Relaxed structures from a DFT study of adsorbed atomic H on the (111) surface of Cu (Fm-3m); unreconstructed, with the B step (close-packed, with a triangular microfacet), on the vicinal (332) surface with terraces 11.7 Å wide, one H per 7.6 Å of step

They can include metastable forms, forms that only their symmetry keeps from distorting, and reference structures, such as a clean host or a free molecule. Many lattices were held, and may come from another functional.

A slab (81 Cu and 1 H atoms), relaxed in PBEsol with the first 39 atoms held:
82
Lattice="7.5721 0 0 0 11.8387 0 0 0 23.9" pbc="T T F"
Cu 1.262 7.534 5.503
Cu 3.786 7.534 5.503
Cu 6.31 7.534 5.503
Cu 0 9.686 5.884
Cu 2.524 9.686 5.884
Cu 5.048 9.686 5.884
Cu 1.262 0 6.264
Cu 3.786 0 6.264
Cu 6.31 0 6.264
Cu 0 2.152 6.645
Cu 2.524 2.152 6.645
Cu 5.048 2.152 6.645
Cu 1.262 4.305 7.025
Cu 3.786 4.305 7.025
Cu 6.31 4.305 7.025
Cu 0 6.457 7.406
Cu 2.524 6.457 7.406
Cu 5.048 6.457 7.406
Cu 1.262 8.61 7.786
Cu 3.786 8.61 7.786
Cu 6.31 8.61 7.786
Cu 0 10.762 8.167
Cu 2.524 10.762 8.167
Cu 5.048 10.762 8.167
Cu 1.262 1.076 8.547
Cu 3.786 1.076 8.547
Cu 6.31 1.076 8.547
Cu 0 3.229 8.928
Cu 2.524 3.229 8.928
Cu 5.048 3.229 8.928
Cu 1.262 5.381 9.308
Cu 3.786 5.381 9.308
Cu 6.31 5.381 9.308
Cu 0 7.534 9.689
Cu 2.524 7.534 9.689
Cu 5.048 7.534 9.689
Cu 1.262 9.686 10.069
Cu 3.786 9.686 10.069
Cu 6.31 9.686 10.069
Cu 2.527 0.005 10.427
Cu 7.569 0.005 10.427
Cu 5.048 11.835 10.439
Cu 1.262 2.157 10.805
Cu 3.786 2.155 10.809
Cu 6.31 2.155 10.809
Cu -0.001 4.315 11.185
Cu 2.525 4.315 11.185
Cu 5.048 4.317 11.184
Cu 1.262 6.451 11.582
Cu 3.786 6.452 11.581
Cu 6.31 6.452 11.581
Cu 0.003 8.602 11.971
Cu 2.521 8.602 11.971
Cu 5.048 8.595 11.96
Cu 1.262 10.763 12.29
Cu 3.776 10.751 12.33
Cu 6.32 10.751 12.33
Cu 0.006 1.067 12.699
Cu 2.518 1.067 12.699
Cu 5.048 1.076 12.69
Cu 1.262 3.246 13.048
Cu 3.788 3.248 13.049
Cu 6.308 3.248 13.049
Cu 2.527 5.437 13.504
Cu 5.048 5.445 13.508
Cu 7.569 5.437 13.504
Cu 1.262 7.544 13.867
Cu 3.785 7.566 13.869
Cu 6.311 7.566 13.869
Cu 5.048 9.7 14.21
Cu 0.004 9.696 14.253
Cu 2.52 9.696 14.253
Cu 3.801 0.007 14.577
Cu 6.296 0.007 14.577
Cu 1.262 11.827 14.619
Cu 0.003 2.127 14.936
Cu 2.521 2.127 14.936
Cu 5.048 2.134 14.942
Cu 1.262 4.242 15.245
Cu 3.785 4.241 15.246
Cu 6.311 4.241 15.246
H 1.262 10.244 15.301

A slab (81 Cu and 1 H atoms), relaxed in PBEsol with the first 39 atoms held:
82
Lattice="7.5721 0 0 0 11.8387 0 0 0 23.9" pbc="T T F"
Cu 1.262 7.534 5.503
Cu 3.786 7.534 5.503
Cu 6.31 7.534 5.503
Cu 0 9.686 5.884
Cu 2.524 9.686 5.884
Cu 5.048 9.686 5.884
Cu 1.262 0 6.264
Cu 3.786 0 6.264
Cu 6.31 0 6.264
Cu 0 2.152 6.645
Cu 2.524 2.152 6.645
Cu 5.048 2.152 6.645
Cu 1.262 4.305 7.025
Cu 3.786 4.305 7.025
Cu 6.31 4.305 7.025
Cu 0 6.457 7.406
Cu 2.524 6.457 7.406
Cu 5.048 6.457 7.406
Cu 1.262 8.61 7.786
Cu 3.786 8.61 7.786
Cu 6.31 8.61 7.786
Cu 0 10.762 8.167
Cu 2.524 10.762 8.167
Cu 5.048 10.762 8.167
Cu 1.262 1.076 8.547
Cu 3.786 1.076 8.547
Cu 6.31 1.076 8.547
Cu 0 3.229 8.928
Cu 2.524 3.229 8.928
Cu 5.048 3.229 8.928
Cu 1.262 5.381 9.308
Cu 3.786 5.381 9.308
Cu 6.31 5.381 9.308
Cu 0 7.534 9.689
Cu 2.524 7.534 9.689
Cu 5.048 7.534 9.689
Cu 1.262 9.686 10.069
Cu 3.786 9.686 10.069
Cu 6.31 9.686 10.069
Cu 0 0.002 10.432
Cu 2.527 0.002 10.432
Cu 5.045 0.002 10.432
Cu 3.786 2.147 10.82
Cu 1.265 2.159 10.802
Cu 6.307 2.159 10.802
Cu 0 4.312 11.186
Cu 2.525 4.315 11.184
Cu 5.047 4.315 11.184
Cu 1.26 6.451 11.579
Cu 3.786 6.452 11.583
Cu 6.312 6.451 11.579
Cu 0 8.609 11.981
Cu 2.522 8.594 11.96
Cu 5.05 8.594 11.96
Cu 1.264 10.757 12.315
Cu 3.786 10.759 12.322
Cu 6.308 10.757 12.315
Cu 0 1.08 12.681
Cu 2.508 1.064 12.71
Cu 5.064 1.064 12.71
Cu 1.266 3.247 13.049
Cu 3.786 3.245 13.047
Cu 6.306 3.247 13.049
Cu 0 5.439 13.504
Cu 2.524 5.441 13.504
Cu 5.048 5.441 13.504
Cu 1.262 7.563 13.868
Cu 3.786 7.554 13.875
Cu 6.31 7.563 13.868
Cu 2.537 9.694 14.206
Cu 5.035 9.694 14.206
Cu 0 9.691 14.254
Cu 1.263 11.831 14.626
Cu 3.786 11.837 14.575
Cu 6.309 11.831 14.626
Cu 0 2.149 14.926
Cu 2.522 2.128 14.94
Cu 5.05 2.128 14.94
Cu 1.266 4.247 15.247
Cu 3.786 4.238 15.245
Cu 6.306 4.247 15.247
H 0 10.951 15.414

A slab (81 Cu and 1 H atoms), relaxed in PBEsol with the first 39 atoms held:
82
Lattice="7.5721 0 0 0 11.8387 0 0 0 23.9" pbc="T T F"
Cu 1.262 7.534 5.503
Cu 3.786 7.534 5.503
Cu 6.31 7.534 5.503
Cu 0 9.686 5.884
Cu 2.524 9.686 5.884
Cu 5.048 9.686 5.884
Cu 1.262 0 6.264
Cu 3.786 0 6.264
Cu 6.31 0 6.264
Cu 0 2.152 6.645
Cu 2.524 2.152 6.645
Cu 5.048 2.152 6.645
Cu 1.262 4.305 7.025
Cu 3.786 4.305 7.025
Cu 6.31 4.305 7.025
Cu 0 6.457 7.406
Cu 2.524 6.457 7.406
Cu 5.048 6.457 7.406
Cu 1.262 8.61 7.786
Cu 3.786 8.61 7.786
Cu 6.31 8.61 7.786
Cu 0 10.762 8.167
Cu 2.524 10.762 8.167
Cu 5.048 10.762 8.167
Cu 1.262 1.076 8.547
Cu 3.786 1.076 8.547
Cu 6.31 1.076 8.547
Cu 0 3.229 8.928
Cu 2.524 3.229 8.928
Cu 5.048 3.229 8.928
Cu 1.262 5.381 9.308
Cu 3.786 5.381 9.308
Cu 6.31 5.381 9.308
Cu 0 7.534 9.689
Cu 2.524 7.534 9.689
Cu 5.048 7.534 9.689
Cu 1.262 9.686 10.069
Cu 3.786 9.686 10.069
Cu 6.31 9.686 10.069
Cu 2.523 -0.001 10.436
Cu 5.05 -0.001 10.436
Cu 0 11.837 10.435
Cu 1.26 2.158 10.807
Cu 3.786 2.154 10.807
Cu 6.312 2.158 10.807
Cu 0 4.326 11.205
Cu 2.524 4.314 11.184
Cu 5.048 4.314 11.184
Cu 1.263 6.453 11.581
Cu 3.786 6.455 11.582
Cu 6.309 6.453 11.581
Cu 0 8.601 11.947
Cu 2.514 8.589 11.97
Cu 5.058 8.589 11.97
Cu 1.264 10.75 12.324
Cu 6.308 10.75 12.324
Cu 3.786 10.756 12.316
Cu 0 1.07 12.69
Cu 2.521 1.072 12.69
Cu 5.051 1.072 12.69
Cu 3.786 3.233 13.049
Cu 1.259 3.25 13.055
Cu 6.313 3.25 13.055
Cu 2.533 5.431 13.496
Cu 5.039 5.431 13.496
Cu 0 5.449 13.55
Cu 1.27 7.581 13.908
Cu 3.786 7.569 13.865
Cu 6.302 7.581 13.908
Cu 0 9.726 14.217
Cu 2.527 9.709 14.217
Cu 5.045 9.709 14.217
Cu 1.265 -0.001 14.581
Cu 6.307 -0.001 14.581
Cu 3.786 11.834 14.576
H 0 6.759 14.709
Cu 0 2.118 14.941
Cu 2.526 2.117 14.941
Cu 5.046 2.117 14.941
Cu 3.786 4.229 15.244
Cu 1.273 4.21 15.26
Cu 6.299 4.21 15.26

A slab (81 Cu and 1 H atoms), relaxed in PBEsol with the first 39 atoms held:
82
Lattice="7.5721 0 0 0 11.8387 0 0 0 23.9" pbc="T T F"
Cu 1.262 7.534 5.503
Cu 3.786 7.534 5.503
Cu 6.31 7.534 5.503
Cu 0 9.686 5.884
Cu 2.524 9.686 5.884
Cu 5.048 9.686 5.884
Cu 1.262 0 6.264
Cu 3.786 0 6.264
Cu 6.31 0 6.264
Cu 0 2.152 6.645
Cu 2.524 2.152 6.645
Cu 5.048 2.152 6.645
Cu 1.262 4.305 7.025
Cu 3.786 4.305 7.025
Cu 6.31 4.305 7.025
Cu 0 6.457 7.406
Cu 2.524 6.457 7.406
Cu 5.048 6.457 7.406
Cu 1.262 8.61 7.786
Cu 3.786 8.61 7.786
Cu 6.31 8.61 7.786
Cu 0 10.762 8.167
Cu 2.524 10.762 8.167
Cu 5.048 10.762 8.167
Cu 1.262 1.076 8.547
Cu 3.786 1.076 8.547
Cu 6.31 1.076 8.547
Cu 0 3.229 8.928
Cu 2.524 3.229 8.928
Cu 5.048 3.229 8.928
Cu 1.262 5.381 9.308
Cu 3.786 5.381 9.308
Cu 6.31 5.381 9.308
Cu 0 7.534 9.689
Cu 2.524 7.534 9.689
Cu 5.048 7.534 9.689
Cu 1.262 9.686 10.069
Cu 3.786 9.686 10.069
Cu 6.31 9.686 10.069
Cu 0 0.002 10.442
Cu 2.524 0.002 10.442
Cu 5.048 -0.001 10.437
Cu 1.262 2.151 10.802
Cu 3.786 2.156 10.809
Cu 6.31 2.156 10.809
Cu 2.528 4.319 11.176
Cu 5.048 4.31 11.193
Cu 7.568 4.319 11.176
Cu 1.262 6.453 11.581
Cu 3.784 6.45 11.585
Cu 6.312 6.45 11.585
Cu 0.001 8.593 11.962
Cu 2.523 8.593 11.962
Cu 5.048 8.593 11.961
Cu 1.262 10.756 12.325
Cu 3.786 10.754 12.324
Cu 6.31 10.754 12.324
Cu 0.003 1.088 12.713
Cu 2.521 1.088 12.713
Cu 5.048 1.077 12.691
Cu 1.262 3.255 13.017
Cu 3.772 3.243 13.061
Cu 6.324 3.243 13.061
Cu 0.008 5.435 13.513
Cu 2.516 5.435 13.513
Cu 5.048 5.444 13.501
Cu 1.262 7.56 13.88
Cu 3.786 7.561 13.875
Cu 6.31 7.561 13.875
Cu 2.527 9.694 14.221
Cu 5.048 9.701 14.22
Cu 7.569 9.694 14.221
Cu 1.262 11.811 14.578
Cu 3.785 11.834 14.577
Cu 6.311 11.834 14.577
Cu 5.048 2.124 14.932
Cu 0.004 2.115 14.999
Cu 2.52 2.115 14.999
Cu 3.802 4.249 15.245
Cu 6.294 4.249 15.245
Cu 1.262 4.22 15.254
H 1.262 2.69 16.056

A slab (81 Cu and 1 H atoms), relaxed in PBEsol with the first 39 atoms held:
82
Lattice="7.5721 0 0 0 11.8387 0 0 0 23.9" pbc="T T F"
Cu 1.262 7.534 5.503
Cu 3.786 7.534 5.503
Cu 6.31 7.534 5.503
Cu 0 9.686 5.884
Cu 2.524 9.686 5.884
Cu 5.048 9.686 5.884
Cu 1.262 0 6.264
Cu 3.786 0 6.264
Cu 6.31 0 6.264
Cu 0 2.152 6.645
Cu 2.524 2.152 6.645
Cu 5.048 2.152 6.645
Cu 1.262 4.305 7.025
Cu 3.786 4.305 7.025
Cu 6.31 4.305 7.025
Cu 0 6.457 7.406
Cu 2.524 6.457 7.406
Cu 5.048 6.457 7.406
Cu 1.262 8.61 7.786
Cu 3.786 8.61 7.786
Cu 6.31 8.61 7.786
Cu 0 10.762 8.167
Cu 2.524 10.762 8.167
Cu 5.048 10.762 8.167
Cu 1.262 1.076 8.547
Cu 3.786 1.076 8.547
Cu 6.31 1.076 8.547
Cu 0 3.229 8.928
Cu 2.524 3.229 8.928
Cu 5.048 3.229 8.928
Cu 1.262 5.381 9.308
Cu 3.786 5.381 9.308
Cu 6.31 5.381 9.308
Cu 0 7.534 9.689
Cu 2.524 7.534 9.689
Cu 5.048 7.534 9.689
Cu 1.262 9.686 10.069
Cu 3.786 9.686 10.069
Cu 6.31 9.686 10.069
Cu 5.048 0 10.436
Cu 2.525 11.836 10.433
Cu 7.571 11.836 10.433
Cu 1.262 2.151 10.801
Cu 3.785 2.158 10.809
Cu 6.311 2.158 10.809
Cu 0.003 4.321 11.199
Cu 2.521 4.321 11.199
Cu 5.048 4.315 11.186
Cu 1.262 6.455 11.566
Cu 3.783 6.452 11.589
Cu 6.313 6.452 11.589
Cu 5.048 8.602 11.95
Cu 0.004 8.593 11.96
Cu 2.52 8.593 11.96
Cu 1.262 10.75 12.321
Cu 3.79 10.755 12.321
Cu 6.306 10.755 12.321
Cu 2.526 1.065 12.689
Cu 5.048 1.082 12.694
Cu 7.57 1.065 12.689
Cu 1.262 3.22 13.036
Cu 3.78 3.25 13.057
Cu 6.316 3.25 13.057
Cu 5.048 5.443 13.514
Cu 2.536 5.457 13.528
Cu 7.56 5.457 13.528
Cu 1.262 7.584 13.891
Cu 3.801 7.592 13.862
Cu 6.295 7.592 13.862
Cu 2.525 9.712 14.216
Cu 5.048 9.72 14.225
Cu 7.571 9.712 14.216
Cu 1.262 11.837 14.578
Cu 3.784 11.837 14.58
Cu 6.312 11.837 14.58
H 1.262 5.965 14.689
Cu 0.003 2.122 14.941
Cu 2.521 2.122 14.941
Cu 5.048 2.111 14.941
Cu 1.262 4.219 15.245
Cu 3.802 4.214 15.261
Cu 6.294 4.214 15.261

A slab (81 Cu and 1 H atoms), relaxed in PBEsol with the first 39 atoms held:
82
Lattice="7.5721 0 0 0 11.8387 0 0 0 23.9" pbc="T T F"
Cu 1.262 7.534 5.503
Cu 3.786 7.534 5.503
Cu 6.31 7.534 5.503
Cu 0 9.686 5.884
Cu 2.524 9.686 5.884
Cu 5.048 9.686 5.884
Cu 1.262 0 6.264
Cu 3.786 0 6.264
Cu 6.31 0 6.264
Cu 0 2.152 6.645
Cu 2.524 2.152 6.645
Cu 5.048 2.152 6.645
Cu 1.262 4.305 7.025
Cu 3.786 4.305 7.025
Cu 6.31 4.305 7.025
Cu 0 6.457 7.406
Cu 2.524 6.457 7.406
Cu 5.048 6.457 7.406
Cu 1.262 8.61 7.786
Cu 3.786 8.61 7.786
Cu 6.31 8.61 7.786
Cu 0 10.762 8.167
Cu 2.524 10.762 8.167
Cu 5.048 10.762 8.167
Cu 1.262 1.076 8.547
Cu 3.786 1.076 8.547
Cu 6.31 1.076 8.547
Cu 0 3.229 8.928
Cu 2.524 3.229 8.928
Cu 5.048 3.229 8.928
Cu 1.262 5.381 9.308
Cu 3.786 5.381 9.308
Cu 6.31 5.381 9.308
Cu 0 7.534 9.689
Cu 2.524 7.534 9.689
Cu 5.048 7.534 9.689
Cu 1.262 9.686 10.069
Cu 3.786 9.686 10.069
Cu 6.31 9.686 10.069
Cu 0 0.005 10.449
Cu 2.523 -0.001 10.437
Cu 5.049 -0.001 10.437
Cu 1.261 2.154 10.803
Cu 3.786 2.157 10.809
Cu 6.311 2.154 10.803
Cu 0 4.315 11.182
Cu 2.527 4.317 11.18
Cu 5.045 4.317 11.18
Cu 3.786 6.445 11.595
Cu 1.266 6.454 11.578
Cu 6.306 6.454 11.578
Cu 0 8.595 11.962
Cu 2.523 8.592 11.962
Cu 5.049 8.592 11.962
Cu 1.262 10.755 12.325
Cu 3.786 10.752 12.325
Cu 6.311 10.755 12.325
Cu 0 1.101 12.729
Cu 2.522 1.076 12.691
Cu 5.05 1.076 12.691
Cu 1.267 3.253 13.041
Cu 3.786 3.252 13.049
Cu 6.305 3.253 13.041
Cu 0 5.443 13.484
Cu 2.511 5.434 13.525
Cu 5.061 5.434 13.525
Cu 1.261 7.559 13.877
Cu 3.786 7.56 13.874
Cu 6.311 7.559 13.877
Cu 0 9.697 14.223
Cu 2.521 9.697 14.22
Cu 5.051 9.697 14.22
Cu 1.26 11.834 14.581
Cu 3.786 11.82 14.579
Cu 6.312 11.834 14.581
Cu 2.535 2.116 14.927
Cu 5.037 2.116 14.927
Cu 0 2.123 15.01
Cu 3.786 4.234 15.241
Cu 1.26 4.233 15.277
Cu 6.312 4.233 15.277
H 0 3.47 16.162

A slab (81 Cu and 1 H atoms), relaxed in PBEsol with the first 39 atoms held:
82
Lattice="7.5721 0 0 0 11.8387 0 0 0 23.9" pbc="T T F"
Cu 1.262 7.534 5.503
Cu 3.786 7.534 5.503
Cu 6.31 7.534 5.503
Cu 0 9.686 5.884
Cu 2.524 9.686 5.884
Cu 5.048 9.686 5.884
Cu 1.262 0 6.264
Cu 3.786 0 6.264
Cu 6.31 0 6.264
Cu 0 2.152 6.645
Cu 2.524 2.152 6.645
Cu 5.048 2.152 6.645
Cu 1.262 4.305 7.025
Cu 3.786 4.305 7.025
Cu 6.31 4.305 7.025
Cu 0 6.457 7.406
Cu 2.524 6.457 7.406
Cu 5.048 6.457 7.406
Cu 1.262 8.61 7.786
Cu 3.786 8.61 7.786
Cu 6.31 8.61 7.786
Cu 0 10.762 8.167
Cu 2.524 10.762 8.167
Cu 5.048 10.762 8.167
Cu 1.262 1.076 8.547
Cu 3.786 1.076 8.547
Cu 6.31 1.076 8.547
Cu 0 3.229 8.928
Cu 2.524 3.229 8.928
Cu 5.048 3.229 8.928
Cu 1.262 5.381 9.308
Cu 3.786 5.381 9.308
Cu 6.31 5.381 9.308
Cu 0 7.534 9.689
Cu 2.524 7.534 9.689
Cu 5.048 7.534 9.689
Cu 1.262 9.686 10.069
Cu 3.786 9.686 10.069
Cu 6.31 9.686 10.069
Cu 0 11.837 10.432
Cu 2.523 11.837 10.433
Cu 5.049 11.837 10.433
Cu 1.261 2.153 10.801
Cu 3.786 2.156 10.809
Cu 6.311 2.153 10.801
Cu 0 4.32 11.207
Cu 2.524 4.316 11.183
Cu 5.048 4.316 11.183
Cu 1.257 6.451 11.591
Cu 3.786 6.458 11.571
Cu 6.315 6.451 11.591
Cu 0 8.6 11.958
Cu 2.524 8.597 11.955
Cu 5.048 8.597 11.955
Cu 1.264 10.755 12.325
Cu 3.786 10.751 12.32
Cu 6.308 10.755 12.325
Cu 0 1.07 12.689
Cu 2.527 1.07 12.69
Cu 5.045 1.07 12.69
Cu 1.266 3.238 13.045
Cu 6.306 3.238 13.045
Cu 3.786 3.242 13.051
Cu 2.534 5.443 13.488
Cu 5.038 5.443 13.488
Cu 0 5.481 13.55
Cu 1.273 7.596 13.862
Cu 3.786 7.571 13.869
Cu 6.299 7.596 13.862
Cu 0 9.715 14.222
Cu 2.529 9.712 14.224
Cu 5.043 9.712 14.224
Cu 3.786 0.005 14.58
Cu 1.267 11.834 14.582
Cu 6.305 11.834 14.582
Cu 0 2.105 14.934
Cu 2.516 2.133 14.939
Cu 5.056 2.133 14.939
Cu 3.786 4.232 15.236
Cu 1.27 4.238 15.261
Cu 6.302 4.238 15.261
H 0 5.37 15.326

A slab (81 Cu and 1 H atoms), relaxed in PBEsol with the first 39 atoms held:
82
Lattice="7.5721 0 0 0 11.8387 0 0 0 23.9" pbc="T T F"
Cu 1.262 7.534 5.503
Cu 3.786 7.534 5.503
Cu 6.31 7.534 5.503
Cu 0 9.686 5.884
Cu 2.524 9.686 5.884
Cu 5.048 9.686 5.884
Cu 1.262 0 6.264
Cu 3.786 0 6.264
Cu 6.31 0 6.264
Cu 0 2.152 6.645
Cu 2.524 2.152 6.645
Cu 5.048 2.152 6.645
Cu 1.262 4.305 7.025
Cu 3.786 4.305 7.025
Cu 6.31 4.305 7.025
Cu 0 6.457 7.406
Cu 2.524 6.457 7.406
Cu 5.048 6.457 7.406
Cu 1.262 8.61 7.786
Cu 3.786 8.61 7.786
Cu 6.31 8.61 7.786
Cu 0 10.762 8.167
Cu 2.524 10.762 8.167
Cu 5.048 10.762 8.167
Cu 1.262 1.076 8.547
Cu 3.786 1.076 8.547
Cu 6.31 1.076 8.547
Cu 0 3.229 8.928
Cu 2.524 3.229 8.928
Cu 5.048 3.229 8.928
Cu 1.262 5.381 9.308
Cu 3.786 5.381 9.308
Cu 6.31 5.381 9.308
Cu 0 7.534 9.689
Cu 2.524 7.534 9.689
Cu 5.048 7.534 9.689
Cu 1.262 9.686 10.069
Cu 3.786 9.686 10.069
Cu 6.31 9.686 10.069
Cu 2.528 0.005 10.426
Cu 7.568 0.005 10.426
Cu 5.048 11.831 10.446
Cu 1.262 2.155 10.809
Cu 3.785 2.155 10.809
Cu 6.311 2.155 10.809
Cu 0.001 4.317 11.185
Cu 2.523 4.317 11.185
Cu 5.048 4.315 11.185
Cu 1.262 6.461 11.597
Cu 3.786 6.452 11.581
Cu 6.31 6.452 11.581
Cu 0.002 8.596 11.963
Cu 2.522 8.596 11.963
Cu 5.048 8.596 11.961
Cu 3.773 10.745 12.336
Cu 6.324 10.745 12.336
Cu 1.262 10.764 12.295
Cu 0.003 1.066 12.698
Cu 2.521 1.066 12.698
Cu 5.048 1.075 12.689
Cu 1.262 3.247 13.049
Cu 3.784 3.246 13.05
Cu 6.312 3.246 13.05
Cu 0.001 5.446 13.507
Cu 2.523 5.446 13.507
Cu 5.048 5.438 13.505
Cu 1.262 7.565 13.909
Cu 3.793 7.561 13.868
Cu 6.303 7.561 13.868
Cu 5.048 9.702 14.214
Cu 2.53 9.701 14.252
Cu 7.566 9.701 14.252
Cu 3.795 0.005 14.578
Cu 6.301 0.005 14.578
Cu 1.262 11.831 14.597
Cu 0.001 2.126 14.94
Cu 2.523 2.126 14.94
Cu 5.048 2.132 14.938
Cu 1.262 4.239 15.244
Cu 3.785 4.241 15.244
Cu 6.312 4.241 15.244
H 1.262 9.509 15.288

A slab (81 Cu and 1 H atoms), relaxed in PBEsol with the first 39 atoms held:
82
Lattice="7.5721 0 0 0 11.8387 0 0 0 23.9" pbc="T T F"
Cu 1.262 7.534 5.503
Cu 3.786 7.534 5.503
Cu 6.31 7.534 5.503
Cu 0 9.686 5.884
Cu 2.524 9.686 5.884
Cu 5.048 9.686 5.884
Cu 1.262 0 6.264
Cu 3.786 0 6.264
Cu 6.31 0 6.264
Cu 0 2.152 6.645
Cu 2.524 2.152 6.645
Cu 5.048 2.152 6.645
Cu 1.262 4.305 7.025
Cu 3.786 4.305 7.025
Cu 6.31 4.305 7.025
Cu 0 6.457 7.406
Cu 2.524 6.457 7.406
Cu 5.048 6.457 7.406
Cu 1.262 8.61 7.786
Cu 3.786 8.61 7.786
Cu 6.31 8.61 7.786
Cu 0 10.762 8.167
Cu 2.524 10.762 8.167
Cu 5.048 10.762 8.167
Cu 1.262 1.076 8.547
Cu 3.786 1.076 8.547
Cu 6.31 1.076 8.547
Cu 0 3.229 8.928
Cu 2.524 3.229 8.928
Cu 5.048 3.229 8.928
Cu 1.262 5.381 9.308
Cu 3.786 5.381 9.308
Cu 6.31 5.381 9.308
Cu 0 7.534 9.689
Cu 2.524 7.534 9.689
Cu 5.048 7.534 9.689
Cu 1.262 9.686 10.069
Cu 3.786 9.686 10.069
Cu 6.31 9.686 10.069
Cu 0 0.003 10.427
Cu 2.527 -0.001 10.436
Cu 5.045 -0.001 10.436
Cu 1.261 2.152 10.811
Cu 3.786 2.152 10.813
Cu 6.311 2.152 10.811
Cu 0 4.315 11.185
Cu 2.524 4.317 11.185
Cu 5.048 4.317 11.185
Cu 1.261 6.456 11.59
Cu 3.786 6.454 11.58
Cu 6.311 6.456 11.59
Cu 0 8.596 11.956
Cu 2.516 8.594 11.971
Cu 5.056 8.594 11.971
Cu 3.786 10.746 12.338
Cu 1.261 10.754 12.316
Cu 6.311 10.754 12.316
Cu 0 1.061 12.702
Cu 2.521 1.066 12.7
Cu 5.051 1.066 12.7
Cu 1.263 3.245 13.049
Cu 6.31 3.245 13.049
Cu 3.786 3.243 13.05
Cu 0 5.442 13.503
Cu 2.524 5.443 13.503
Cu 5.048 5.443 13.503
Cu 1.262 7.56 13.898
Cu 3.786 7.561 13.877
Cu 6.31 7.56 13.898
Cu 0 9.703 14.205
Cu 2.526 9.697 14.234
Cu 5.046 9.697 14.234
Cu 1.263 11.833 14.598
Cu 3.786 11.834 14.587
Cu 6.309 11.833 14.598
Cu 0 2.129 14.942
Cu 2.523 2.127 14.942
Cu 5.049 2.127 14.942
Cu 1.263 4.242 15.242
Cu 3.786 4.241 15.243
Cu 6.309 4.242 15.242
H 0 9.447 15.69
